Relaxed crystal structures

Ba2ZnZrS5 (I4/mmm), relaxed in r2SCAN:
{"group": "I4/mmm", "cell": {"a": 8.704, "c": 13.597}, "sites": [["Ba", "8h", 0.2332, 0.2332, 0], ["Zn", "4d", 0, 0.5, 0.25], ["Zr", "4e", 0, 0, 0.2971], ["S", "4e", 0, 0, 0.1222], ["S", "16n", 0, 0.2826, 0.3532]]}

Ba2ZnZrS5 (Pnma), relaxed in r2SCAN:
{"group": "Pnma", "cell": {"a": 7.048, "b": 18.373, "c": 7.376}, "sites": [["Ba", "8d", 0.4867, 0.1172, 0.0152], ["Zr", "4a", 0, 0, 0], ["Zn", "4c", 0.9738, 0.25, 0.9162], ["S", "8d", 0.2542, 0.9845, 0.2457], ["S", "8d", 0.0172, 0.1373, 0.0676], ["S", "4c", 0.6573, 0.25, 0.84]]}

Ba2ZnZrS5 (Cmc21), relaxed in r2SCAN:
{"group": "Cmc2_1", "cell": {"a": 3.977, "b": 18.003, "c": 12.678}, "sites": [["Ba", "4a", 0, 0.1262, 0.168], ["Ba", "4a", 0, 0.8873, 0.2898], ["Zr", "4a", 0, 0.7908, -0.0365], ["Zn", "4a", 0, 0.4414, 0.0326], ["S", "4a", 0, 0.306, 0.1007], ["S", "4a", 0, 0.288, 0.83], ["S", "4a", 0, 0.9371, -0.0654], ["S", "4a", 0, 0.6538, 0.9753], ["S", "4a", 0, 0.498, 0.1914]]}

Ba2ZnZrS5 (Pnma), relaxed in r2SCAN:
{"group": "Pnma", "cell": {"a": 12.399, "b": 3.99, "c": 18.408}, "sites": [["Ba", "4c", 0.3761, 0.25, 0.0967], ["Ba", "4c", 0.9781, 0.75, 0.8271], ["Zr", "4c", 0.3105, 0.25, 0.8545], ["Zn", "4c", 0.1775, 0.75, -0.0118], ["S", "4c", 0.3684, 0.75, 0.9494], ["S", "4c", 0.2448, 0.75, 0.7806], ["S", "4c", 0.1239, 0.25, 0.9283], ["S", "4c", 0.4947, 0.25, 0.8051], ["S", "4c", 0.1873, 0.75, 0.1098]]}

Ca2ZnZrS5 (Pnma), no spin, relaxed in r2SCAN:
{"group": "Pnma", "cell": {"a": 11.577, "b": 3.781, "c": 17.507}, "sites": [["Ca", "4c", 0.3693, 0.25, 0.1063], ["Ca", "4c", 0.9677, 0.75, 0.8163], ["Zr", "4c", 0.3152, 0.25, 0.8634], ["Zn", "4c", 0.1554, 0.75, -0.0061], ["S", "4c", 0.3761, 0.75, 0.9624], ["S", "4c", 0.2445, 0.75, 0.7814], ["S", "4c", 0.1044, 0.25, 0.9248], ["S", "4c", 0.5102, 0.25, 0.8029], ["S", "4c", 0.1882, 0.75, 0.1192]]}

Ba2ZnZrS5 (Cmcm), relaxed in r2SCAN:
{"group": "Cmcm", "cell": {"a": 3.903, "b": 12.998, "c": 17.868}, "sites": [["Ba", "8f", 0, 0.7391, 0.1293], ["Zr", "4a", 0, 0, 0], ["Zn", "4c", 0, 0.9598, 0.25], ["S", "8f", 0, 0.0523, 0.1387], ["S", "8f", 0, 0.3719, 0.0258], ["S", "4c", 0, 0.3458, 0.25]]}

Ba2ZnZrS5 (P-1), relaxed in r2SCAN:
{"group": "P-1", "cell": {"a": 7.02, "b": 8.068, "c": 9.424, "alpha": 89.98, "beta": 115.3, "gamma": 73.23}, "sites": [["Ba", "2i", 0.6503, 0.0846, 0.2789], ["Ba", "2i", 0.6452, 0.5897, 0.2964], ["Zr", "1a", 0, 0, 0], ["Zr", "1c", 0, 0.5, 0], ["Zn", "2i", 0.1293, 0.2181, 0.3145], ["S", "2i", 0.7843, 0.3049, 0.056], ["S", "2i", 0.7919, 0.8014, 0.0572], ["S", "2i", 0.2863, 0.9331, 0.2902], ["S", "2i", 0.2881, 0.4227, 0.2906], ["S", "2i", 1.0011, 0.2497, 0.4969]]}

Ba2ZnZrS5 (Cm), relaxed in r2SCAN:
{"group": "Cm", "cell": {"a": 13.66, "b": 3.985, "c": 9.408, "beta": 116.82}, "sites": [["Ba", "2a", 0.824, 0, 0.295], ["Ba", "2a", 0.1778, 0, 0.7178], ["Zr", "2a", 0.9909, 0, 0.9661], ["Zn", "2a", 0.0579, 0.5, 0.3122], ["S", "2a", 0.8965, 0.5, 0.0577], ["S", "2a", 0.1069, 0.5, 0.9441], ["S", "2a", 0.1427, 0, 0.2902], ["S", "2a", 0.8516, 0, 0.7009], ["S", "2a", 0.0017, 0.5, 0.5016]]}

Ba2ZnZrS5 (Pmc21), relaxed in r2SCAN:
{"group": "Pmc2_1", "cell": {"a": 4.024, "b": 15.586, "c": 7.675}, "sites": [["Ba", "2b", 0.5, 0.5644, 0.0703], ["Ba", "2a", 0, 0.0885, 0.61], ["Zr", "2a", 0, 0.3105, 0.0152], ["Zn", "2b", 0.5, 0.1321, 1.0409], ["S", "2b", 0.5, 0.3582, 0.1953], ["S", "2b", 0.5, 0.2499, 0.8043], ["S", "2a", 0, 0.4527, 0.8637], ["S", "2a", 0, 0.1678, 0.1847], ["S", "2b", 0.5, 0.0117, 0.8783]]}

Ba2ZnZrS5 (P-1), relaxed in r2SCAN:
{"group": "P-1", "cell": {"a": 7.03, "b": 8.125, "c": 10.194, "alpha": 66.52, "beta": 105.95, "gamma": 73.17}, "sites": [["Ba", "2i", 0.6535, 0.695, 0.2822], ["Ba", "2i", 0.6402, 0.1879, 0.3019], ["Zr", "2i", -0.0086, 0.2649, 0.0024], ["Zn", "2i", 0.1203, 0.8143, 0.313], ["S", "2i", 0.7885, 0.027, 0.0611], ["S", "2i", 0.7825, 0.53, 0.0496], ["S", "2i", 0.2841, 0.542, 0.2899], ["S", "2i", 0.2876, 0.0239, 0.2915], ["S", "2i", 0.002, 0.7473, 0.5035]]}

Ba2ZnZrS5 (Pca21), no spin, relaxed in r2SCAN:
{"group": "Pca2_1", "cell": {"a": 7.099, "b": 38.765, "c": 6.884}, "sites": [["Ba", "4a", 0.012, 0.044, -0.0041], ["Ba", "4a", 0.988, 0.1606, -0.004], ["Ba", "4a", 0.4876, 0.2484, -0.0014], ["Ba", "4a", 0.9828, 0.3641, 0.5], ["Zr", "4a", 0, 0.1022, 0.4959], ["Zr", "4a", 0.4993, 0.3068, 0.4971], ["Zn", "4a", 0.409, 0.4314, 0.5342], ["Zn", "4a", 0.9188, 0.4781, 0.5173], ["S", "4a", 0.0276, 0.0356, 0.4959], ["S", "4a", 0.2503, 0.106, 0.2462], ["S", "4a", 0.7502, 0.0986, 0.2456], ["S", "4a", 0.9723, 0.1689, 0.4956], ["S", "4a", 0.4713, 0.2402, 0.4938], ["S", "4a", 0.2491, 0.3104, 0.2474], ["S", "4a", 0.754, 0.3026, 0.2513], ["S", "4a", 0.9671, 0.3736, 0.9856], ["S", "4a", 0.3878, 0.4352, 0.8799], ["S", "4a", 0.9001, 0.4742, 0.8895]]}
